Relaxed structures from a DFT study of these cases:
- a top Al atom (originally bonded to 3 O and 3 F) carrying 3 hfac (the surface has 3 F fewer) on fluorinated α-Al2O3(0001), with 15.3 F per nm²
- the reaction Al(hfac)2* + F* + Hhfac(g) → Al(hfac)3* + HF(g) at a top Al atom (originally bonded to 3 O and 3 F) on fluorinated α-Al2O3(0001), with 15.3 F per nm²
- the reaction Al(hfac)3* → Al vacancy + Al(hfac)3(g) at a top Al atom (originally bonded to 3 O and 3 F) on fluorinated α-Al2O3(0001), with 15.3 F per nm²
- the reaction Al* + 3 F* → Al vacancy + AlF3(g) at a top Al atom (originally bonded to 3 O and 3 F) on fluorinated α-Al2O3(0001), with 15.3 F per nm²
- the reaction Al* + 3 F* + 3 Hhfac(g) → Al vacancy + Al(hfac)3(g) + 3 HF(g) at a top Al atom (originally bonded to 3 O and 3 F) on fluorinated α-Al2O3(0001), with 15.3 F per nm²
- a top Al atom (originally bonded to 3 O and 3 F) carrying 2 hfac (the surface has 2 F fewer) on fluorinated α-Al2O3(0001), with 15.3 F per nm²

They can include metastable forms and reference structures, such as a clean host or a free molecule. Learned potentials proposed many of the starting structures, and made any amorphous part.

A slab (Al42C15F57H3O48), relaxed in r2SCAN+rVV10 with the first 28 atoms held:
165
Lattice="12.5758 0 0 -6.2879 10.891 0 0 0 25" pbc="T T F"
F 10.91 0.639 6
F 1.387 1.123 6
F 3.873 1.349 6
F 6.419 2.195 6
F 9.472 2.679 6
F -0.618 2.905 6
F 1.928 3.751 6
F 4.981 4.235 6
F 7.466 4.461 6
F -2.563 5.307 6
F 0.489 5.791 6
F 2.975 6.017 6
F 5.521 6.863 6
F -4.002 7.347 6
F -1.516 7.573 6
F 1.03 8.419 6
F 4.082 8.903 6
F 6.568 9.129 6
F -3.462 9.975 6
F -0.409 10.459 6
F 2.077 10.684 6
Al 5.391 1.038 6.824
Al 0.899 2.593 6.824
Al 8.984 4.149 6.824
Al 4.492 5.705 6.824
Al 0.001 7.261 6.824
Al -4.491 8.817 6.824
Al 3.594 10.373 6.824
Al 6.289 3.632 7.143
Al 1.798 5.187 7.148
Al -2.695 6.742 7.147
Al 0.899 9.854 7.148
Al 2.672 0.511 7.161
Al 10.799 2.058 7.162
Al 5.395 8.322 7.163
O 9.574 0.933 8.04
O 2.31 2.131 8.045
O 6.981 7.826 8.045
O 4.28 0.077 8.072
O 6.769 0.553 8.071
O -0.198 1.636 8.084
O 5.123 2.483 8.063
O 7.867 3.194 8.064
O 10.372 3.666 8.074
O 0.63 4.049 8.064
O 3.384 4.755 8.069
O 5.878 5.216 8.064
O 8.713 5.584 8.07
O -1.11 6.299 8.075
O 1.388 6.782 8.075
O 4.216 7.15 8.074
O -3.096 8.32 8.062
O -0.279 8.705 8.076
O 2.468 9.411 8.066
O 4.972 9.898 8.087
O -4.772 10.247 8.084
Al 8.077 1.561 8.865
Al 3.604 3.122 8.865
Al -0.888 4.661 8.871
Al 7.187 6.214 8.87
Al 2.697 7.79 8.874
Al -1.81 9.33 8.87
Al 6.287 10.888 9.129
Al 5.406 1.038 9.409
Al 0.919 2.574 9.403
Al 8.976 4.16 9.412
Al 4.489 5.7 9.415
Al -0.001 7.262 9.433
Al -4.519 8.806 9.402
Al 3.599 10.396 9.404
O 8.343 0.114 10.241
O 11.122 0.519 10.197
O 1.163 0.998 10.215
O 3.899 1.686 10.222
O 6.695 2.04 10.247
O 9.173 2.531 10.229
O -0.598 3.213 10.237
O 2.218 3.608 10.236
O 4.708 4.077 10.246
O 7.463 4.777 10.247
O 5.801 6.685 10.23
O 8.307 7.166 10.24
O 3.807 8.769 10.248
O 6.579 9.384 10.22
O -3.203 9.804 10.22
O -2.281 5.118 10.269
O 0.219 5.631 10.261
O 2.989 6.355 10.263
O -1.52 7.886 10.264
O 1.3 8.267 10.265
O -0.717 10.312 10.276
Al 2.676 0.568 10.972
Al 10.762 2.033 10.992
Al 5.443 8.311 11.022
Al 6.287 3.632 11.162
Al 1.815 5.195 11.161
Al -2.695 6.717 11.166
Al 0.879 9.863 11.164
Al 8.093 1.554 11.467
Al 3.584 3.105 11.472
Al -0.877 4.63 11.475
Al 7.182 6.236 11.474
Al 2.721 7.809 11.478
Al -1.853 9.338 11.475
F 7.078 0.409 12.329
F 9.649 1.239 12.279
F 2.525 1.913 12.263
F 5.098 2.791 12.313
F 7.606 3.017 12.316
F -1.769 3.345 12.319
F 0.644 4.354 12.319
F 3.114 4.567 12.321
F 6.158 5.076 12.316
F 8.685 5.907 12.327
F -1.399 6.073 12.344
F 1.718 6.638 12.34
F 4.27 7.63 12.31
F 6.684 7.741 12.282
F -2.834 8.148 12.324
F 2.179 9.251 12.339
F -2.574 10.736 12.313
F -0.34 9.085 12.351
F 5.153 10.029 12.584
F -0.276 1.139 12.767
C 5.741 10.887 13.444
F -5.668 10.369 13.81
C 11.102 0.231 14.641
F 5.459 0.599 14.555
F -1.896 9.616 14.793
F 2.69 5.581 14.928
O 4.038 10.161 14.873
H -0.676 2.189 15.029
F 0.523 5.542 14.982
H -0.477 7.724 15.101
C 0.421 8.266 15.347
C -0.932 10.396 15.304
C 11.223 1.414 15.354
C 0.406 9.655 15.422
C 1.618 6.052 15.558
C 1.61 7.584 15.577
O 1.394 10.405 15.657
O 2.725 8.098 15.877
Al 3.018 9.878 16.422
C 10.415 1.602 16.475
F -1.317 10.767 16.536
F -1.211 3.777 16.712
F 1.655 5.611 16.831
O 9.602 0.77 16.956
C 10.469 2.933 17.237
F 9.27 3.523 17.208
O 4.627 9.338 17.252
F 6.647 7.456 17.58
O 2.083 9.52 18.019
C 4.758 8.659 18.306
F 10.8 2.713 18.514
C 6.204 8.224 18.58
F 6.993 9.302 18.661
C 2.461 8.793 18.979
C 3.746 8.307 19.193
F 0.393 7.741 19.325
F 6.318 7.535 19.72
C 1.336 8.449 19.963
H 3.964 7.706 20.059
F 0.774 9.564 20.436
F 1.771 7.725 20.999

A slab (Al42C15F57H3O48), relaxed in r2SCAN+rVV10 with the first 28 atoms held:
165
Lattice="12.5758 0 0 -6.2879 10.891 0 0 0 25" pbc="T T F"
F 10.91 0.639 6
F 1.387 1.123 6
F 3.873 1.349 6
F 6.419 2.195 6
F 9.472 2.679 6
F -0.618 2.905 6
F 1.928 3.751 6
F 4.981 4.235 6
F 7.466 4.461 6
F -2.563 5.307 6
F 0.489 5.791 6
F 2.975 6.017 6
F 5.521 6.863 6
F -4.002 7.347 6
F -1.516 7.573 6
F 1.03 8.419 6
F 4.082 8.903 6
F 6.568 9.129 6
F -3.462 9.975 6
F -0.409 10.459 6
F 2.077 10.684 6
Al 5.391 1.038 6.824
Al 0.899 2.593 6.824
Al 8.984 4.149 6.824
Al 4.492 5.705 6.824
Al 0.001 7.261 6.824
Al -4.491 8.817 6.824
Al 3.594 10.373 6.824
Al 6.289 3.63 7.143
Al 1.797 5.186 7.147
Al -2.694 6.742 7.148
Al 0.899 9.854 7.147
Al 2.672 0.51 7.163
Al 10.799 2.058 7.162
Al 5.395 8.323 7.162
O 9.576 0.933 8.042
O 2.31 2.133 8.042
O 6.979 7.826 8.046
O 4.278 0.077 8.074
O 6.769 0.554 8.069
O -0.2 1.636 8.086
O 5.122 2.483 8.063
O 7.867 3.194 8.064
O 10.372 3.667 8.073
O 0.63 4.048 8.065
O 3.384 4.753 8.07
O 5.878 5.215 8.064
O 8.714 5.585 8.069
O -1.109 6.299 8.074
O 1.39 6.781 8.075
O 4.216 7.148 8.073
O -3.097 8.322 8.065
O -0.278 8.704 8.075
O 2.468 9.412 8.063
O 4.973 9.899 8.085
O -4.772 10.245 8.086
Al 8.077 1.56 8.865
Al 3.602 3.117 8.863
Al -0.888 4.661 8.873
Al 7.19 6.212 8.866
Al 2.696 7.792 8.871
Al -1.807 9.33 8.874
Al 0 0.001 9.129
Al 5.403 1.038 9.411
Al 0.919 2.576 9.404
Al 8.98 4.157 9.414
Al 4.487 5.694 9.41
Al 0 7.262 9.433
Al -4.518 8.811 9.407
Al 3.599 10.399 9.402
O 8.343 0.116 10.237
O 11.124 0.505 10.212
O 1.174 1 10.205
O 3.896 1.685 10.227
O 6.694 2.042 10.245
O 9.178 2.528 10.228
O -0.598 3.21 10.241
O 2.219 3.612 10.239
O 4.71 4.076 10.249
O 7.465 4.778 10.248
O 5.799 6.675 10.228
O 8.305 7.168 10.241
O 3.806 8.764 10.233
O 6.57 9.384 10.221
O -3.207 9.806 10.238
O -2.281 5.123 10.265
O 0.219 5.631 10.259
O 2.999 6.354 10.27
O -1.521 7.888 10.261
O 1.303 8.267 10.26
O -0.713 10.31 10.267
Al 2.671 0.562 10.998
Al 10.766 2.025 11.009
Al 5.438 8.294 10.989
Al 6.292 3.631 11.158
Al 1.812 5.2 11.162
Al -2.692 6.723 11.167
Al 0.878 9.866 11.164
Al 8.098 1.555 11.465
Al 3.586 3.107 11.464
Al -0.882 4.632 11.476
Al 7.187 6.236 11.472
Al 2.718 7.818 11.475
Al -1.839 9.34 11.48
F 7.07 0.418 12.321
F 9.647 1.238 12.284
F 2.539 1.923 12.276
F 5.097 2.798 12.322
F 7.609 3.023 12.309
F -1.794 3.363 12.313
F 0.642 4.354 12.317
F 3.112 4.563 12.335
F 6.159 5.079 12.32
F 8.685 5.913 12.329
F -1.399 6.08 12.336
F 1.726 6.639 12.331
F 4.279 7.706 12.321
F 6.676 7.742 12.273
F -2.832 8.157 12.324
F -0.324 9.074 12.339
F 2.192 9.269 12.324
F -2.507 10.758 12.317
F -0.214 1.311 12.604
F -5.144 10.513 12.833
F 5.297 10.195 12.987
C 0 0.147 13.283
F 5.746 0.725 14.731
C 0.087 0.506 14.766
F 6.453 2.767 14.921
F 1 5.492 14.933
F 3.077 6.117 14.888
H 4.555 4.241 14.98
H 10.587 0.083 15.121
O 1.227 0.914 15.106
C 3.867 3.55 15.44
C 11.509 0.462 15.533
C 5.717 1.815 15.5
C 2.164 5.422 15.577
C 4.27 2.254 15.744
C 2.582 3.96 15.784
O 3.559 1.35 16.265
O 1.684 3.252 16.322
F 6.287 1.509 16.678
C 11.542 1.016 16.814
Al 1.774 1.454 16.827
F 2.016 6.009 16.774
F 9.227 0.485 17.029
F -3.102 8.063 17.257
O -4.428 10.522 17.295
O -0.028 1.505 17.388
C 10.248 1.101 17.635
F 9.915 2.382 17.822
F 7.497 8.002 18.144
C -3.839 8.485 18.289
C -3.875 10.018 18.31
O 2.335 1.95 18.544
F 10.43 0.534 18.832
C 2.852 1.209 19.424
F -3.32 7.974 19.411
C -3.337 10.712 19.388
F 4.374 2.81 20.221
H -2.881 10.179 20.205
C 3.402 1.984 20.627
F 2.436 2.716 21.186
F 3.909 1.173 21.564

A slab (Al42C15F57H3O48), relaxed in r2SCAN+rVV10 with the first 28 atoms held:
165
Lattice="12.5758 0 0 -6.2879 10.891 0 0 0 25" pbc="T T F"
F 10.91 0.639 6
F 1.387 1.123 6
F 3.873 1.349 6
F 6.419 2.195 6
F 9.472 2.679 6
F -0.618 2.905 6
F 1.928 3.751 6
F 4.981 4.235 6
F 7.466 4.461 6
F -2.563 5.307 6
F 0.489 5.791 6
F 2.975 6.017 6
F 5.521 6.863 6
F -4.002 7.347 6
F -1.516 7.573 6
F 1.03 8.419 6
F 4.082 8.903 6
F 6.568 9.129 6
F -3.462 9.975 6
F -0.409 10.459 6
F 2.077 10.684 6
Al 5.391 1.038 6.824
Al 0.899 2.593 6.824
Al 8.984 4.149 6.824
Al 4.492 5.705 6.824
Al 0.001 7.261 6.824
Al -4.491 8.817 6.824
Al 3.594 10.373 6.824
Al 6.288 3.631 7.142
Al 1.798 5.186 7.146
Al -2.694 6.743 7.148
Al 0.899 9.854 7.148
Al 2.672 0.51 7.163
Al 10.799 2.058 7.162
Al 5.396 8.323 7.163
O 9.576 0.935 8.046
O 2.308 2.129 8.046
O 6.982 7.827 8.043
O 4.279 0.076 8.074
O 6.768 0.553 8.07
O -0.198 1.634 8.087
O 5.122 2.482 8.063
O 7.865 3.194 8.063
O 10.371 3.667 8.073
O 0.631 4.048 8.061
O 3.385 4.753 8.067
O 5.879 5.216 8.063
O 8.713 5.585 8.071
O -1.111 6.297 8.075
O 1.389 6.781 8.073
O 4.217 7.15 8.071
O -3.096 8.322 8.065
O -0.279 8.703 8.075
O 2.469 9.413 8.065
O 4.972 9.901 8.088
O -4.769 10.249 8.088
Al 8.072 1.56 8.864
Al 3.603 3.118 8.863
Al -0.886 4.66 8.871
Al 7.187 6.217 8.867
Al 2.697 7.79 8.87
Al -1.807 9.33 8.877
Al -6.284 10.887 9.135
Al 5.399 1.036 9.413
Al 0.92 2.571 9.403
Al 8.974 4.164 9.409
Al 4.492 5.697 9.409
Al -0.001 7.262 9.433
Al -4.513 8.807 9.408
Al 3.599 10.397 9.406
O 8.34 0.116 10.239
O 11.129 0.511 10.216
O 1.159 1.003 10.234
O 3.892 1.683 10.227
O 6.689 2.039 10.249
O 9.163 2.536 10.223
O -0.601 3.214 10.225
O 2.219 3.61 10.232
O 4.708 4.076 10.244
O 7.461 4.775 10.246
O 5.801 6.681 10.226
O 8.31 7.163 10.24
O 3.81 8.769 10.242
O 6.576 9.379 10.213
O -3.206 9.806 10.241
O -2.283 5.109 10.278
O 0.217 5.627 10.254
O 2.998 6.356 10.254
O -1.521 7.883 10.264
O 1.305 8.268 10.257
O -0.713 10.307 10.269
Al 2.668 0.563 11.009
Al 10.743 2.037 10.966
Al 5.444 8.306 11.008
Al 1.816 5.199 11.142
Al 6.287 3.631 11.162
Al -2.69 6.716 11.174
Al 0.878 9.86 11.168
Al 8.085 1.551 11.469
Al 3.584 3.107 11.463
Al -0.87 4.621 11.479
Al 7.188 6.23 11.468
Al 2.723 7.814 11.472
Al -1.841 9.337 11.483
F 7.068 0.41 12.333
F 9.649 1.237 12.259
F 2.537 1.927 12.276
F 5.094 2.803 12.32
F 7.605 3.017 12.318
F -1.708 3.29 12.332
F 0.658 4.357 12.315
F 3.118 4.576 12.317
F 6.157 5.078 12.317
F 8.684 5.905 12.329
F -1.4 6.058 12.345
F 1.716 6.632 12.305
F 4.277 7.655 12.31
F 6.686 7.731 12.27
F -2.827 8.149 12.328
F -0.323 9.066 12.338
F 2.194 9.26 12.327
F -2.505 10.757 12.318
F 5.359 10.068 12.762
F -5.069 10.393 12.956
C 6.365 10.321 13.65
H 10.27 0.313 14.544
C -0.197 0.704 14.456
F 6.444 9.289 14.479
O 0.822 1.405 14.698
F 0.716 6.661 14.79
F 2.852 7.069 14.755
C 11.084 0.924 14.899
F 5.25 1.459 14.935
F 6.029 3.468 15.174
H 4.289 5.112 15.234
C 3.479 4.428 15.431
C 2.16 4.871 15.396
C 1.876 6.379 15.366
F 8.51 1.619 15.457
O 1.129 4.149 15.48
C 5.177 2.566 15.675
C 3.735 3.091 15.71
F 9.19 3.664 15.694
C 10.845 1.997 15.757
O 2.881 2.218 16.038
C 9.4 2.403 16.079
Al 1.031 2.455 16.247
O -0.853 2.707 16.313
F 1.823 6.804 16.643
F 5.579 2.264 16.921
O 0.867 0.812 17.174
F 9.181 2.321 17.397
O 1.248 3.325 17.908
F 5.691 9.62 18.216
F -4.751 9.241 18.253
C 0.823 0.589 18.414
C -5.721 10.008 18.757
C 1.195 2.858 19.077
C 0.977 1.529 19.426
F 2.562 4.543 19.987
F 0.416 4.825 20.104
F 6.793 9.798 20.076
C 1.394 3.917 20.168
H 0.936 1.233 20.461
F 1.391 3.384 21.396

A slab (Al42C15F57H3O48), relaxed in r2SCAN+rVV10 with the first 28 atoms held:
165
Lattice="12.5758 0 0 -6.2879 10.891 0 0 0 25" pbc="T T F"
F 10.91 0.639 6
F 1.387 1.123 6
F 3.873 1.349 6
F 6.419 2.195 6
F 9.472 2.679 6
F -0.618 2.905 6
F 1.928 3.751 6
F 4.981 4.235 6
F 7.466 4.461 6
F -2.563 5.307 6
F 0.489 5.791 6
F 2.975 6.017 6
F 5.521 6.863 6
F -4.002 7.347 6
F -1.516 7.573 6
F 1.03 8.419 6
F 4.082 8.903 6
F 6.568 9.129 6
F -3.462 9.975 6
F -0.409 10.459 6
F 2.077 10.684 6
Al 5.391 1.038 6.824
Al 0.899 2.593 6.824
Al 8.984 4.149 6.824
Al 4.492 5.705 6.824
Al 0.001 7.261 6.824
Al -4.491 8.817 6.824
Al 3.594 10.373 6.824
Al 6.289 3.63 7.143
Al 1.797 5.186 7.147
Al -2.694 6.742 7.148
Al 0.899 9.854 7.147
Al 2.672 0.511 7.163
Al 10.799 2.058 7.162
Al 5.396 8.323 7.162
O 9.578 0.934 8.045
O 2.309 2.134 8.041
O 6.98 7.825 8.044
O 4.277 0.076 8.074
O 6.769 0.553 8.069
O -0.201 1.636 8.085
O 5.122 2.482 8.064
O 7.867 3.194 8.064
O 10.372 3.667 8.073
O 0.631 4.049 8.065
O 3.384 4.753 8.07
O 5.878 5.214 8.064
O 8.714 5.585 8.07
O -1.109 6.298 8.075
O 1.39 6.78 8.074
O 4.216 7.148 8.073
O -3.097 8.322 8.066
O -0.278 8.703 8.074
O 2.468 9.413 8.062
O 4.972 9.901 8.085
O -4.771 10.246 8.086
Al 8.075 1.559 8.866
Al 3.602 3.116 8.864
Al -0.888 4.661 8.874
Al 7.189 6.213 8.865
Al 2.696 7.792 8.87
Al -1.806 9.33 8.874
Al 0.002 0.003 9.129
Al 5.399 1.037 9.413
Al 0.919 2.578 9.403
Al 8.98 4.158 9.412
Al 4.486 5.692 9.41
Al 0 7.261 9.433
Al -4.516 8.81 9.406
Al 3.602 10.4 9.404
O 8.344 0.116 10.237
O 11.13 0.505 10.222
O 1.169 1.006 10.206
O 3.89 1.682 10.228
O 6.694 2.039 10.245
O 9.174 2.53 10.228
O -0.599 3.212 10.237
O 2.219 3.612 10.24
O 4.71 4.074 10.248
O 7.465 4.776 10.247
O 5.799 6.673 10.228
O 8.305 7.166 10.242
O 3.807 8.764 10.231
O 6.567 9.379 10.21
O -3.209 9.805 10.244
O -2.282 5.12 10.269
O 0.22 5.631 10.261
O 3.001 6.354 10.271
O -1.522 7.886 10.26
O 1.305 8.266 10.257
O -0.712 10.306 10.263
Al 2.659 0.558 11.012
Al 10.758 2.03 10.999
Al 5.438 8.293 10.985
Al 6.292 3.628 11.154
Al 1.815 5.2 11.166
Al -2.691 6.722 11.168
Al 0.88 9.863 11.162
Al 8.097 1.55 11.47
Al 3.587 3.103 11.463
Al -0.878 4.629 11.479
Al 7.187 6.232 11.47
Al 2.72 7.819 11.474
Al -1.834 9.34 11.478
F 7.064 0.413 12.319
F 9.652 1.234 12.276
F 2.543 1.922 12.283
F 5.102 2.792 12.316
F 7.607 3.019 12.313
F -1.77 3.343 12.316
F 0.645 4.363 12.325
F 3.116 4.558 12.337
F 6.16 5.075 12.32
F 8.684 5.914 12.332
F -1.402 6.076 12.338
F 1.732 6.642 12.332
F 4.282 7.709 12.319
F 6.678 7.737 12.276
F -2.829 8.159 12.326
F -0.318 9.062 12.331
F 2.194 9.27 12.32
F -2.477 10.767 12.314
F -5.058 10.476 12.615
F -0.164 1.259 12.803
F 5.412 10.112 13.007
C 0.134 0.05 13.283
F 4.149 5.82 14.745
C 0.499 0.109 14.766
F 6.63 1.768 14.79
F -0.783 10.804 14.752
H 5.185 3.65 14.936
F 1.993 5.757 14.97
O 1.118 1.158 15.079
H 5.947 9.066 15.174
C 5.732 1.029 15.448
C 4.345 3.144 15.384
C 3.146 5.369 15.507
C 6.507 9.902 15.563
C 4.423 1.79 15.691
C 3.184 3.847 15.689
O 3.517 1.081 16.214
O 2.125 3.368 16.182
F 6.264 0.684 16.63
F 3.26 5.948 16.718
Al 1.816 1.614 16.769
C -5.542 9.865 16.855
F 6.084 7.693 17.107
O 0.081 2.122 17.288
O -4.841 10.757 17.398
F -2.122 3.781 17.516
C 6.77 8.646 17.748
F 10.094 1.768 18.239
F -4.655 8.125 18.173
C -0.288 2.599 18.396
O 2.494 2.05 18.461
C 10.785 2.894 18.46
F 6.058 9.027 18.817
C 1.877 2.553 19.439
C 0.52 2.856 19.499
F 10.414 3.385 19.647
F 3.771 3.648 20.304
H 0.097 3.276 20.395
C 2.777 2.823 20.651
F 3.314 1.678 21.083
F 2.106 3.38 21.666

A molecule (AlC15F18H3O6), relaxed in r2SCAN+rVV10:
43
AlC15F18H3O6
Al 0.033 0.087 -0.054
O -1.486 -1.01 -0.232
C -1.744 -1.827 -1.157
C -3 -2.666 -0.895
F -2.837 -3.379 0.228
F -4.062 -1.872 -0.736
F -3.259 -3.518 -1.894
C -1.015 -2.014 -2.327
C 0.119 -1.242 -2.555
C 0.903 -1.404 -3.863
F 0.958 -0.234 -4.509
F 2.153 -1.798 -3.601
F 0.344 -2.305 -4.681
O 0.608 -0.376 -1.78
H -1.337 -2.737 -3.057
O -0.94 1.536 -0.739
C -0.568 2.735 -0.856
C -1.651 3.659 -1.426
F -2.033 3.222 -2.631
F -2.72 3.659 -0.622
F -1.225 4.921 -1.555
C 0.682 3.253 -0.53
C 1.667 2.399 -0.044
C 3.056 2.953 0.301
F 3.35 2.684 1.578
F 3.982 2.377 -0.473
F 3.131 4.278 0.126
O 1.558 1.159 0.154
H 0.889 4.3 -0.665
O 0.983 -1.388 0.629
C 0.951 -1.852 1.801
C 1.735 -3.16 1.961
F 1.675 -3.639 3.209
F 3.019 -2.968 1.647
F 1.235 -4.088 1.134
C 0.299 -1.296 2.897
C -0.394 -0.1 2.744
C -1.061 0.558 3.958
F -0.889 -0.153 5.079
F -2.373 0.69 3.745
F -0.544 1.777 4.155
O -0.541 0.553 1.675
H 0.349 -1.776 3.86
